Relaxed crystal structures

RbCr2SbO6 (Cmcm), relaxed in r2SCAN+U:
{"group": "Cmcm", "cell": {"a": 9.025, "b": 5.213, "c": 13.58}, "sites": [["Rb", "4c", 0, 0.6362, 0.25], ["Sb", "4a", 0, 0, 0], ["Cr", "8e", 0.3325, 0, 0], ["O", "8f", 0, 0.3338, 0.0735], ["O", "16h", 0.1654, 0.8332, 0.0743]]}

RbCr3TeO8 (C2/m), relaxed in r2SCAN+U:
{"group": "C2/m", "cell": {"a": 10.34, "b": 5.99, "c": 8.074, "beta": 121.69}, "sites": [["Rb", "2c", 0, 0, 0.5], ["Te", "2a", 0, 0, 0], ["Cr", "2b", 0, 0.5, 0], ["Cr", "4e", 0.25, 0.25, 0], ["O", "4i", 0.2208, 0, 0.1465], ["O", "8j", 0.9803, 0.2397, 0.1481], ["O", "4i", 0.7221, 0, 0.1343]]}

CsCr3TeO8 (C2/m), relaxed in r2SCAN+U:
{"group": "C2/m", "cell": {"a": 10.35, "b": 5.992, "c": 8.475, "beta": 120.94}, "sites": [["Cs", "2c", 0, 0, 0.5], ["Te", "2a", 0, 0, 0], ["Cr", "2b", 0, 0.5, 0], ["Cr", "4e", 0.25, 0.25, 0], ["O", "4i", 0.219, 0, 0.1387], ["O", "8j", 0.9785, 0.2398, 0.1398], ["O", "4i", 0.7201, 0, 0.1265]]}

K2Cr3SbO8 (C2/m), relaxed in r2SCAN+U:
{"group": "C2/m", "cell": {"a": 10.398, "b": 6.006, "c": 7.145, "beta": 117.84}, "sites": [["K", "4i", 0.3407, 0, 0.4969], ["Sb", "2a", 0, 0, 0], ["Cr", "2b", 0, 0.5, 0], ["Cr", "4e", 0.25, 0.25, 0], ["O", "4i", 0.8861, 0, 0.1582], ["O", "8j", 0.1352, 0.2482, 0.1653], ["O", "4i", 0.384, 0, 0.1553]]}

Na3PbCr3O8 (R-3m), relaxed in r2SCAN+U:
{"group": "R-3m", "cell": {"a": 6.115, "c": 16.233}, "sites": [["Pb", "3a", 0, 0, 0], ["Cr", "9e", 0.5, 0, 0], ["Na", "9d", 0.5, 0, 0.5], ["O", "18h", 0.1761, 0.8239, 0.0664], ["O", "6c", 0, 0, 0.2691]]}

LiCr3TeO8 (R3m), relaxed in r2SCAN+U:
{"group": "R3m", "cell": {"a": 5.895, "c": 14.771}, "sites": [["Te", "3a", 0, 0, 0], ["Li", "3a", 0, 0, 0.365], ["Cr", "9b", 0.4984, 0.5016, 0.5017], ["O", "9b", 0.1486, 0.8514, 0.0837], ["O", "9b", 0.8525, 0.1475, 0.9172], ["O", "3a", 0, 0, 0.2344], ["O", "3a", 0, 0, 0.7711]]}

K2Cr3SbO8 (P-1), relaxed in r2SCAN+U:
{"group": "P-1", "cell": {"a": 5.183, "b": 6.002, "c": 6.55, "alpha": 91.6, "beta": 104.53, "gamma": 90.36}, "sites": [["Sb", "1a", 0, 0, 0], ["Cr", "1c", 0, 0.5, 0], ["Cr", "2i", 0.4986, 0.2588, -0.0053], ["K", "2i", 0.6886, 0.2608, 0.5003], ["O", "2i", 0.3822, 0.006, 0.1621], ["O", "2i", 0.3833, 0.5011, 0.1591], ["O", "2i", 0.8844, 0.2533, 0.1598], ["O", "2i", 0.8879, 0.756, 0.1634]]}

K2Cr3SbO8 (P21/c), relaxed in r2SCAN+U:
{"group": "P2_1/c", "cell": {"a": 6.528, "b": 6.008, "c": 10.379, "beta": 104.1}, "sites": [["Sb", "2a", 0, 0, 0], ["Cr", "2c", 0, 0, 0.5], ["Cr", "4e", 0.9944, 0.2496, 0.2485], ["K", "4e", 0.5011, 0.2349, 0.3437], ["O", "4e", 0.1644, 0.0012, 0.1905], ["O", "4e", 0.1555, 0.4971, 0.1912], ["O", "4e", 0.1587, 0.2474, 0.9407], ["O", "4e", 0.1641, 0.7533, 0.9439]]}
